Relaxed surfaces of GdNbO4 (C2/c)

Miller indices refer to the conventional cell with roughly a = 7.2 Å, b = 11.1 Å, c = 5.1 Å, beta = 131.5°. A slab's termination, or an adsorbate's site, needn't be the most stable one. Unless it was free, the lattice is the bulk crystal's, which may come from another functional.

A (010) slab with H2O added as an adsorbate (8 Gd, 2 H, 8 Nb and 33 O atoms), relaxed in r2SCAN with the first 16 atoms held:
51
Lattice="4.7485 5.3461 0 -5.5046 5.3461 0 0 0 25.5892" pbc="T T F"
O -0.28 1.08 6.459
O -2.667 4.262 6.459
O 2.457 4.262 6.459
O -0.657 6.428 6.458
Gd 1.084 2.675 7.407
Gd 0.708 8.023 7.406
Nb -1.665 5.349 7.523
Nb 3.46 5.347 7.523
O -0.426 4.085 8.339
O -2.906 6.614 8.337
O 2.221 6.614 8.337
O -0.805 9.43 8.339
O 0.106 1.335 9.162
O -3.061 4.018 9.162
O 2.066 4.019 9.161
O -0.273 6.681 9.161
Nb -4.233 5.343 9.923
Nb 0.895 5.35 9.917
Gd -1.468 2.678 10.184
Gd -1.87 8.021 10.223
O -0.318 4.524 11.048
O 2.102 6.19 11.049
O -3.036 6.183 11.062
O -0.694 9.863 11.07
O -2.853 3.521 11.941
O -0.131 1.85 12.041
O 2.271 3.486 12.056
O -0.53 7.208 12.062
Gd -1.667 5.345 12.879
Gd 3.448 5.363 12.88
Nb 0.769 8.018 13.123
Nb 1.042 2.679 13.216
O 1.777 6.615 13.846
O -0.056 4.069 13.927
O -3.222 6.732 14.023
O -0.52 9.257 14.009
O -2.685 3.884 14.541
O -0.286 1.49 14.746
O 2.431 3.998 14.678
O -0.661 6.715 14.855
Nb -1.796 8.135 15.422
Nb -1.472 2.786 15.708
Gd -4.165 5.259 15.689
Gd 0.949 5.362 15.695
O 2.415 6.8 16.632
O -0.157 3.636 16.654
O -3.004 7.129 16.69
O -0.986 9.124 16.664
O -2.774 4.13 17.023
H -2.923 7.292 17.635
H -2.785 3.823 17.93

A (010) slab with H2O added as an adsorbate (8 Gd, 2 H, 8 Nb and 33 O atoms), relaxed in r2SCAN with the first 16 atoms held:
51
Lattice="4.7485 5.3461 0 -5.5046 5.3461 0 0 0 25.5892" pbc="T T F"
O -0.28 1.08 6.459
O -2.667 4.262 6.459
O 2.457 4.262 6.459
O -0.657 6.428 6.458
Gd 1.084 2.675 7.407
Gd 0.708 8.023 7.406
Nb -1.665 5.349 7.523
Nb 3.46 5.347 7.523
O -0.426 4.085 8.339
O -2.906 6.614 8.337
O 2.221 6.614 8.337
O -0.805 9.43 8.339
O 0.106 1.335 9.162
O -3.061 4.018 9.162
O 2.066 4.019 9.161
O -0.273 6.681 9.161
Nb -4.23 5.35 9.922
Nb 0.898 5.351 9.92
Gd -1.477 2.676 10.202
Gd -1.855 8.023 10.203
O -0.304 4.507 11.053
O -3.022 6.186 11.054
O 2.107 6.183 11.054
O -0.686 9.858 11.055
O -0.114 1.834 12.026
O -2.828 3.51 12.035
O -0.486 7.181 12.011
O 2.3 3.509 12.051
Gd -1.656 5.348 12.879
Gd 3.456 5.349 12.889
Nb 1.082 2.669 13.17
Nb 0.709 8.012 13.158
O -0.077 3.997 13.929
O -3.237 6.695 13.939
O 1.881 6.697 13.932
O -0.467 9.339 13.928
O -0.228 1.386 14.715
O -2.708 3.948 14.75
O -0.619 6.756 14.691
O 2.423 3.928 14.799
Nb -1.465 2.657 15.535
Nb -1.84 8.007 15.548
Gd -4.225 5.34 15.658
Gd 0.861 5.372 15.745
O -0.441 3.682 16.62
O -2.793 6.875 16.647
O 2.312 6.931 16.629
O -0.79 9.045 16.636
O -0.205 6.335 17.747
H -1.177 6.318 17.752
H 0.03 7.266 17.861

A (010) slab with NH3 added as an adsorbate (8 Gd, 3 H, 1 N, 8 Nb and 32 O atoms), relaxed in r2SCAN with the first 16 atoms held:
52
Lattice="4.7485 5.3461 0 -5.5046 5.3461 0 0 0 25.5892" pbc="T T F"
O -0.28 1.08 6.459
O -2.667 4.262 6.459
O 2.457 4.262 6.459
O -0.657 6.428 6.458
Gd 1.084 2.675 7.407
Gd 0.708 8.023 7.406
Nb -1.665 5.349 7.523
Nb 3.46 5.347 7.523
O -0.426 4.085 8.339
O -2.906 6.614 8.337
O 2.221 6.614 8.337
O -0.805 9.43 8.339
O 0.106 1.335 9.162
O -3.061 4.018 9.162
O 2.066 4.019 9.161
O -0.273 6.681 9.161
Nb -4.228 5.351 9.922
Nb 0.899 5.352 9.92
Gd -1.475 2.678 10.202
Gd -1.854 8.024 10.203
O -0.303 4.511 11.053
O -3.017 6.185 11.053
O 2.106 6.187 11.054
O -0.683 9.857 11.055
O -0.111 1.836 12.018
O -2.825 3.514 12.042
O 2.299 3.511 12.044
O -0.486 7.182 12.02
Gd -1.654 5.35 12.884
Gd 3.457 5.351 12.886
Nb 1.084 2.669 13.166
Nb 0.711 8.016 13.163
O -0.084 3.991 13.931
O -3.234 6.695 13.932
O 1.883 6.702 13.936
O -0.459 9.346 13.928
O -0.222 1.385 14.694
O -0.621 6.761 14.715
O -2.7 3.945 14.775
O 2.421 3.935 14.78
Nb -1.444 2.652 15.536
Nb -1.854 8.015 15.554
Gd -4.23 5.339 15.655
Gd 0.866 5.381 15.737
O -0.398 3.648 16.63
O -2.831 6.902 16.642
O 2.366 6.897 16.633
O -0.813 9.06 16.639
N -0.152 6.23 17.927
H -1.17 6.253 17.91
H 0.167 7.168 18.145
H 0.127 5.616 18.684

A (010) slab (8 Gd, 8 Nb and 32 O atoms), relaxed in r2SCAN with the first 16 atoms held:
48
Lattice="4.7485 5.3461 0 -5.5046 5.3461 0 0 0 25.5892" pbc="T T F"
O -0.28 1.08 6.459
O -2.667 4.262 6.459
O 2.457 4.262 6.459
O -0.657 6.428 6.458
Gd 1.084 2.675 7.407
Gd 0.708 8.023 7.406
Nb -1.665 5.349 7.523
Nb 3.46 5.347 7.523
O -0.426 4.085 8.339
O -2.906 6.614 8.337
O 2.221 6.614 8.337
O -0.805 9.43 8.339
O 0.106 1.335 9.162
O -3.061 4.018 9.162
O 2.066 4.019 9.161
O -0.273 6.681 9.161
Nb -4.23 5.349 9.92
Nb 0.897 5.349 9.92
Gd -1.478 2.677 10.203
Gd -1.856 8.023 10.203
O -0.31 4.513 11.053
O -3.023 6.186 11.052
O 2.104 6.186 11.052
O -0.688 9.859 11.053
O -0.12 1.839 12.035
O -2.834 3.513 12.036
O 2.293 3.513 12.036
O -0.498 7.185 12.035
Gd -1.667 5.349 12.884
Gd 3.46 5.349 12.883
Nb 1.086 2.676 13.169
Nb 0.708 8.022 13.169
O -0.084 4.007 13.926
O -3.249 6.69 13.927
O 1.878 6.691 13.927
O -0.462 9.354 13.926
O -0.237 1.412 14.75
O -0.615 6.759 14.75
O -2.718 3.939 14.751
O 2.408 3.939 14.75
Nb -1.478 2.675 15.565
Nb -1.856 8.022 15.565
Gd -4.231 5.349 15.682
Gd 0.897 5.349 15.682
O -0.473 3.759 16.628
O -2.861 6.938 16.63
O 2.266 6.937 16.629
O -0.851 9.105 16.629
